Relaxed structures from a DFT study of a C dangling bond (backed by three Si) near the interface of SiO2 on the polar faces of 4H-SiC

They can include metastable forms and reference structures, such as a clean host or a free molecule. Learned potentials proposed many of the starting structures, and made any amorphous part.

A reaction's end (C91H9O63Si120, net moment 1 μB), relaxed in HSE06:
283
Lattice="11.0972 0 0 -0.4268 11.089 0 -0.8096 0.6209 25.9901" pbc="T T T"
C 4.05 4.632 0.516
C 3.163 7.623 0.641
C 7.957 1.048 0.744
C 4.927 1.628 0.659
C 0.965 5.3 0.736
C 6.149 6.868 0.72
C 8.269 9.03 0.716
C 10.845 0.113 0.782
C 1.883 2.379 0.774
C 10.009 3.05 0.801
C 9.182 6.071 0.81
C 0.178 8.29 0.819
C 5.3 9.817 0.794
C 2.312 10.558 0.774
C 7.015 3.893 0.943
Si 3.623 2.896 1.247
Si 2.745 5.851 1.185
Si 5.715 5.142 1.303
Si 4.869 8.088 1.346
Si 7.029 10.325 1.282
Si 1.454 0.66 1.395
Si 6.585 2.158 1.365
Si 0.603 3.578 1.397
Si 8.745 4.324 1.394
Si -0.229 6.585 1.449
Si 7.849 7.321 1.361
Si 1.89 8.817 1.357
Si 9.977 9.499 1.391
Si 4.027 11.04 1.375
Si 9.627 1.365 1.509
C 2.746 5.842 3.135
C 3.617 2.896 3.172
C 5.718 5.114 3.212
C 7.872 7.318 3.241
C 4.872 8.073 3.228
C 1.901 8.804 3.243
C 7.03 10.311 3.2
C 1.464 0.667 3.272
C 9.597 1.387 3.342
C 6.587 2.144 3.256
C 0.616 3.607 3.273
C 8.736 4.359 3.275
C -0.224 6.571 3.3
C 9.995 9.52 3.27
C 4.03 11.034 3.252
Si 2.338 4.124 3.829
Si 4.44 6.344 3.835
Si 6.588 8.57 3.842
Si 6.165 0.423 3.874
Si 3.181 1.178 3.865
Si 0.206 1.894 3.929
Si 8.294 2.632 3.896
Si 5.305 3.386 3.852
Si 10.445 4.844 3.902
Si 7.433 5.594 3.86
Si 1.493 7.071 3.86
Si 9.578 7.803 3.896
Si 3.601 9.306 3.875
Si 0.614 10.025 3.889
Si 8.721 10.749 3.907
C 5.309 3.38 5.75
C 2.341 4.124 5.738
C 4.449 6.344 5.736
C 6.587 8.564 5.74
C 6.166 0.413 5.762
C 3.181 1.172 5.765
C 0.198 1.896 5.801
C 8.293 2.631 5.775
C 10.441 4.848 5.777
C 7.439 5.595 5.75
C 1.491 7.072 5.753
C 9.581 7.806 5.776
C 3.604 9.303 5.766
C 0.618 10.028 5.78
C 8.72 10.753 5.785
Si 1.479 0.667 6.408
Si 9.575 1.394 6.389
Si 6.582 2.136 6.381
Si 3.61 2.892 6.391
Si 0.638 3.627 6.385
Si 8.725 4.36 6.376
Si 5.726 5.111 6.364
Si 2.759 5.843 6.388
Si -0.218 6.578 6.375
Si 7.861 7.326 6.365
Si 4.881 8.067 6.376
Si 1.904 8.797 6.394
Si 10.007 9.53 6.403
Si 7.012 10.275 6.401
Si 4.033 11.025 6.396
C 5.724 5.112 8.245
C -0.213 6.582 8.249
C 7.859 7.333 8.239
C 1.477 0.67 8.295
C 9.575 1.391 8.259
C 6.579 2.126 8.262
C 3.611 2.886 8.288
C 0.644 3.628 8.261
C 8.729 4.357 8.252
C 2.757 5.842 8.283
C 4.884 8.065 8.268
C 1.905 8.797 8.282
C 10.009 9.535 8.285
C 7.012 10.28 8.29
C 4.032 11.021 8.29
Si 6.989 3.858 8.836
Si 9.161 6.116 8.826
Si 7.872 0.918 8.918
Si 4.88 1.652 8.943
Si 1.908 2.401 8.927
Si 10.039 3.106 8.85
Si 4.032 4.608 8.919
Si 1.051 5.346 8.913
Si 6.162 6.832 8.89
Si 3.187 7.566 8.919
Si 0.196 8.301 8.904
Si 8.294 9.046 8.905
Si 5.306 9.784 8.925
Si 2.33 10.523 8.919
Si -0.666 11.267 8.91
C 10.052 3.093 10.709
C 6.981 3.848 10.685
C 9.161 6.121 10.672
C 7.877 0.923 10.825
C 1.906 2.41 10.83
C 4.037 4.609 10.823
C 1.05 5.342 10.82
C 6.164 6.831 10.784
C 3.192 7.568 10.822
C 0.193 8.295 10.791
C 8.294 9.045 10.797
C 5.307 9.784 10.826
C 2.326 10.524 10.805
C -0.67 11.275 10.799
C 4.878 1.651 10.868
Si 8.731 4.354 11.09
Si 1.47 0.676 11.408
Si 5.77 5.093 11.387
Si -0.259 6.561 11.397
Si 7.881 7.299 11.387
Si 1.896 8.799 11.419
Si 10.012 9.543 11.395
Si 7.019 10.28 11.44
Si 9.586 1.426 11.454
Si 6.604 2.164 11.45
Si 3.599 2.902 11.501
Si 0.602 3.621 11.458
Si 2.763 5.843 11.454
Si 4.9 8.06 11.464
Si 4.021 10.998 11.481
C 8.739 4.337 12.813
C 1.475 0.677 13.264
C 5.817 5.081 13.265
C -0.286 6.53 13.295
C 7.9 7.267 13.28
C 1.877 8.795 13.292
C 10.016 9.557 13.262
C 7.019 10.28 13.326
C 9.582 1.452 13.428
C 6.62 2.177 13.379
C 0.563 3.625 13.409
C 2.783 5.858 13.356
C 4.919 8.055 13.403
C 4.019 10.98 13.403
C 3.581 2.921 13.46
Si 10.192 4.791 13.843
Si 7.638 5.435 13.788
Si 9.595 7.813 13.842
Si 8.355 2.881 13.871
Si 4.554 6.297 13.917
Si 1.42 7.07 13.893
Si 0.617 10.045 13.882
Si 8.729 10.774 13.926
Si 6.169 0.43 13.964
Si 3.16 1.147 13.96
Si 0.224 1.872 13.992
Si 5.348 3.414 13.956
Si 2.245 4.196 14.041
Si 6.664 8.525 13.958
Si 3.555 9.214 14.032
C 8.718 4.406 15.129
H 1.26 7.141 15.34
O 4.792 6.162 15.544
O 9.54 7.943 15.472
O 0.67 10.213 15.526
O 6.067 0.446 15.58
O 2.951 1.028 15.589
O 5.511 3.628 15.586
O 6.994 8.561 15.587
O 3.326 8.938 15.649
O 8.736 10.512 15.555
O 0.426 1.655 15.652
O 1.993 4.484 15.657
Si 8.489 9.003 16.121
Si 1.529 0.542 16.216
H 8.7 4.446 16.214
Si 5.185 4.914 16.51
Si 6.222 0.749 17.144
H 10.398 1.758 17.09
Si 2.401 5.136 17.092
O 2.443 6.75 17.085
Si 3.077 8.246 17.109
O 7.451 1.774 17.328
O 3.881 4.573 17.399
O 6.274 5.28 17.639
O 4.888 1.457 17.743
O 8.756 8.949 17.687
O 4.533 8.188 17.793
O 1.225 11.492 17.816
O 10.018 1.541 17.95
O 6.07 10.405 17.858
O 2.081 9.096 18.06
O 1.512 4.592 18.328
Si 8.61 2.158 18.385
O 8.725 3.781 18.498
Si 5.58 9.069 18.635
O 8.963 6.484 18.7
Si 8.395 7.988 18.929
Si 1.482 10.32 18.934
O 6.784 8.07 19.034
Si 4.559 2.219 19.139
Si 5.883 5.038 19.233
O 3 2.612 19.276
O 5.494 3.484 19.397
Si 8.707 5.076 19.471
Si 1.894 3.716 19.651
H 4.833 5.932 19.71
O 0.075 10.021 19.657
O 8.178 1.471 19.785
O 4.87 9.558 19.985
O 7.229 5.239 20.108
O 0.54 3.01 20.189
O 2.519 10.66 20.152
O 4.965 1.166 20.285
O 9.052 8.596 20.258
O 9.789 4.848 20.641
Si 4.066 10.767 20.665
Si -1.002 9.689 20.814
O 2.445 4.661 20.875
Si 8.68 1.167 21.283
Si -0.504 3.599 21.291
O 9.252 10.977 21.308
O 9.555 2.459 21.738
O 1.066 6.699 21.765
O -0.235 9.011 22.07
O 7.358 0.929 22.21
Si 1.669 5.248 22.178
O 4.527 10.678 22.216
H 6.683 4.125 22.288
O 0.425 4.221 22.485
H 6.147 3.777 22.667
Si 0.202 7.634 22.763
Si 5.628 11.525 23.065
O 9.981 6.788 23.219
O 2.551 5.502 23.511
O 5.216 1.558 23.841
O 8.841 4.47 24.131
O 1.147 7.918 24.052
O 4.103 3.69 24.243
O 9.727 2.028 24.343
O 3.932 8.172 24.289
O 6.672 8.245 24.31
O 6.167 10.652 24.301
O 2.624 1.575 24.386
O 5.089 5.98 24.36
O 2.376 10.112 24.355
O 8.71 10.372 24.363
O -0.007 11.258 24.355
Si 9.599 5.882 24.492
Si 3.687 5.168 24.625
Si 4.077 2.195 24.764
Si 5.316 7.509 24.846
Si 2.438 8.558 24.781
Si 7.312 9.672 24.852
Si 1.493 11.319 24.922
Si 9.624 11.63 24.91
Si 8.775 3.13 25.068
O -0.092 5.67 25.314
O 7.415 2.169 25.361
O 8.572 6.782 25.373
H 0.992 3.007 25.67
H -0.651 8.865 25.715
H 4.46 10.447 25.692

A reaction's end (C91H9O63Si120, net moment 1 μB), relaxed in HSE06:
283
Lattice="11.0972 0 0 -0.4268 11.089 0 -0.8096 0.6209 25.9901" pbc="T T T"
C 4.057 4.633 0.518
C 3.166 7.623 0.641
C 7.963 1.046 0.746
C 4.933 1.632 0.663
C 0.969 5.299 0.738
C 6.153 6.862 0.717
C 8.271 9.03 0.715
C 10.849 0.112 0.783
C 1.886 2.38 0.776
C 10.013 3.05 0.807
C 7.031 3.889 0.792
C 9.183 6.067 0.818
C 0.181 8.289 0.819
C 5.304 9.816 0.795
C 2.316 10.56 0.776
Si 3.626 2.896 1.248
Si 2.75 5.851 1.185
Si 5.734 5.128 1.306
Si 4.874 8.085 1.345
Si 7.033 10.326 1.285
Si 1.458 0.661 1.396
Si 6.596 2.175 1.365
Si 0.606 3.578 1.401
Si 8.736 4.319 1.404
Si -0.227 6.583 1.45
Si 7.852 7.32 1.361
Si 1.893 8.818 1.358
Si 9.98 9.499 1.391
Si 4.033 11.042 1.376
Si 9.632 1.364 1.513
C 2.75 5.842 3.135
C 6.593 2.15 3.248
C 3.62 2.897 3.173
C 5.726 5.11 3.205
C 7.875 7.318 3.242
C 4.876 8.071 3.227
C 1.904 8.804 3.243
C 7.033 10.312 3.201
C 1.468 0.667 3.273
C 9.601 1.387 3.346
C 0.619 3.607 3.276
C 8.735 4.356 3.274
C -0.222 6.57 3.301
C 9.998 9.52 3.27
C 4.034 11.035 3.252
Si 2.341 4.124 3.83
Si 4.447 6.34 3.831
Si 6.59 8.571 3.842
Si 6.17 0.427 3.87
Si 3.184 1.177 3.866
Si 0.21 1.894 3.931
Si 8.297 2.632 3.899
Si 5.309 3.386 3.852
Si 10.444 4.842 3.901
Si 7.436 5.593 3.862
Si 1.497 7.07 3.86
Si 9.58 7.803 3.896
Si 3.605 9.306 3.874
Si 0.617 10.024 3.889
Si 8.725 10.749 3.908
C 5.312 3.379 5.75
C 2.344 4.124 5.739
C 4.453 6.342 5.733
C 6.589 8.564 5.74
C 6.169 0.415 5.76
C 3.184 1.172 5.766
C 0.201 1.896 5.802
C 8.296 2.631 5.777
C 10.442 4.848 5.777
C 7.441 5.595 5.751
C 1.494 7.072 5.753
C 9.584 7.806 5.776
C 3.607 9.303 5.766
C 0.621 10.028 5.781
C 8.723 10.753 5.786
Si 1.482 0.667 6.408
Si 9.578 1.394 6.39
Si 6.585 2.136 6.382
Si 3.612 2.892 6.392
Si 0.64 3.627 6.385
Si 8.727 4.36 6.377
Si 5.728 5.11 6.364
Si 2.762 5.843 6.387
Si -0.216 6.577 6.375
Si 7.863 7.327 6.366
Si 4.884 8.066 6.375
Si 1.907 8.797 6.394
Si 10.01 9.53 6.404
Si 7.014 10.276 6.4
Si 4.036 11.025 6.395
C 5.726 5.112 8.245
C -0.211 6.582 8.249
C 7.861 7.333 8.239
C 1.48 0.67 8.296
C 9.577 1.391 8.26
C 6.58 2.126 8.262
C 3.614 2.885 8.288
C 0.645 3.628 8.261
C 8.731 4.357 8.253
C 2.759 5.842 8.283
C 4.886 8.064 8.268
C 1.907 8.797 8.282
C 10.011 9.535 8.286
C 7.014 10.28 8.29
C 4.035 11.021 8.29
Si 6.991 3.858 8.837
Si 9.163 6.116 8.826
Si 7.874 0.918 8.918
Si 4.882 1.652 8.943
Si 1.91 2.401 8.927
Si 10.041 3.105 8.851
Si 4.034 4.608 8.92
Si 1.053 5.346 8.913
Si 6.164 6.832 8.89
Si 3.189 7.566 8.918
Si 0.198 8.301 8.904
Si 8.296 9.046 8.905
Si 5.308 9.784 8.924
Si 2.332 10.523 8.918
Si -0.664 11.266 8.911
C 10.053 3.093 10.709
C 6.982 3.848 10.685
C 9.162 6.121 10.672
C 7.878 0.923 10.826
C 1.908 2.41 10.831
C 4.038 4.609 10.824
C 1.052 5.342 10.82
C 6.165 6.831 10.785
C 3.193 7.567 10.822
C 0.194 8.295 10.791
C 8.295 9.045 10.797
C 5.309 9.784 10.826
C 2.327 10.524 10.805
C -0.668 11.274 10.8
C 4.879 1.65 10.869
Si 8.732 4.354 11.091
Si 1.472 0.675 11.408
Si 5.771 5.093 11.388
Si -0.258 6.561 11.397
Si 7.882 7.299 11.387
Si 1.897 8.799 11.419
Si 10.013 9.542 11.395
Si 7.02 10.28 11.44
Si 9.587 1.426 11.454
Si 6.605 2.164 11.451
Si 3.6 2.901 11.501
Si 0.603 3.621 11.458
Si 2.764 5.843 11.454
Si 4.901 8.06 11.464
Si 4.022 10.998 11.481
C 8.739 4.337 12.813
C 1.475 0.677 13.264
C 5.818 5.081 13.266
C -0.285 6.53 13.296
C 7.901 7.267 13.281
C 1.878 8.795 13.292
C 10.016 9.557 13.262
C 7.019 10.28 13.327
C 9.582 1.452 13.428
C 6.62 2.177 13.38
C 0.563 3.625 13.409
C 2.784 5.858 13.356
C 4.919 8.055 13.404
C 4.019 10.979 13.403
C 3.581 2.921 13.461
Si 10.193 4.791 13.843
Si 7.638 5.435 13.789
Si 9.596 7.813 13.843
Si 8.356 2.881 13.872
Si 4.555 6.297 13.918
Si 1.421 7.07 13.893
Si 0.617 10.045 13.882
Si 8.729 10.774 13.927
Si 6.169 0.429 13.965
Si 3.16 1.147 13.961
Si 0.224 1.872 13.992
Si 5.348 3.414 13.957
Si 2.245 4.196 14.04
Si 6.664 8.525 13.958
Si 3.555 9.214 14.033
C 8.719 4.406 15.13
H 1.261 7.141 15.34
O 4.791 6.161 15.546
O 9.54 7.942 15.472
O 0.669 10.213 15.526
O 6.063 0.446 15.581
O 2.95 1.027 15.59
O 5.511 3.628 15.587
O 6.993 8.56 15.587
O 3.325 8.938 15.65
O 8.736 10.511 15.556
O 0.426 1.655 15.651
O 1.99 4.486 15.656
Si 8.489 9.002 16.121
Si 1.527 0.542 16.216
H 8.702 4.446 16.215
Si 5.182 4.913 16.512
Si 6.216 0.751 17.144
H 10.394 1.763 17.089
Si 2.398 5.136 17.091
O 2.441 6.75 17.086
Si 3.073 8.246 17.11
O 7.447 1.776 17.327
O 3.877 4.571 17.399
O 6.267 5.278 17.644
O 4.883 1.464 17.741
O 8.752 8.947 17.688
O 4.528 8.191 17.797
O 1.221 11.492 17.816
O 10.013 1.546 17.949
O 6.061 10.409 17.861
O 2.075 9.096 18.06
O 1.506 4.592 18.326
Si 8.604 2.158 18.386
O 8.713 3.781 18.505
Si 5.573 9.072 18.639
O 8.95 6.483 18.704
Si 8.388 7.988 18.931
Si 1.476 10.32 18.934
O 6.778 8.074 19.037
Si 4.549 2.221 19.139
Si 5.873 5.041 19.238
O 2.989 2.611 19.275
O 5.479 3.488 19.407
Si 8.693 5.076 19.478
Si 1.884 3.715 19.65
H 4.823 5.939 19.71
O 0.07 10.02 19.658
O 8.172 1.466 19.783
O 4.865 9.56 19.991
O 7.216 5.238 20.118
O 0.528 3.012 20.186
O 2.513 10.66 20.153
O 4.958 1.167 20.282
O 9.047 8.595 20.259
O 9.779 4.85 20.645
Si 4.059 10.77 20.667
Si 10.09 9.688 20.815
O 2.435 4.66 20.875
Si 8.674 1.164 21.281
Si -0.515 3.599 21.29
O 9.245 10.976 21.309
O 9.546 2.458 21.736
O 1.057 6.698 21.767
O -0.241 9.011 22.072
O 7.351 0.934 22.209
Si 1.656 5.246 22.177
O 4.518 10.686 22.219
H 6.445 3.934 22.49
O 0.414 4.218 22.485
Si 0.198 7.635 22.767
Si 5.624 11.529 23.067
O 9.978 6.79 23.227
O 2.534 5.493 23.513
O 5.221 1.564 23.849
O 8.841 4.462 24.133
O 1.148 7.922 24.051
O 4.114 3.698 24.25
O 9.757 2.031 24.342
O 5.07 5.995 24.331
O 3.933 8.187 24.29
O 6.674 8.246 24.308
O 6.165 10.65 24.298
O 2.625 1.583 24.389
O 2.38 10.118 24.356
O 8.71 10.377 24.362
O -0.002 11.248 24.357
Si 9.597 5.878 24.497
Si 3.675 5.173 24.622
Si 4.079 2.201 24.769
Si 5.314 7.516 24.841
Si 2.438 8.565 24.782
Si 7.312 9.675 24.851
Si 1.497 11.323 24.925
Si 9.631 11.629 24.912
Si 8.798 3.121 25.073
O -0.094 5.671 25.316
O 7.447 2.144 25.361
O 8.557 6.763 25.377
H 0.994 3.009 25.672
H 6.251 4.497 25.689
H -0.648 8.864 25.715
H 4.465 10.448 25.693
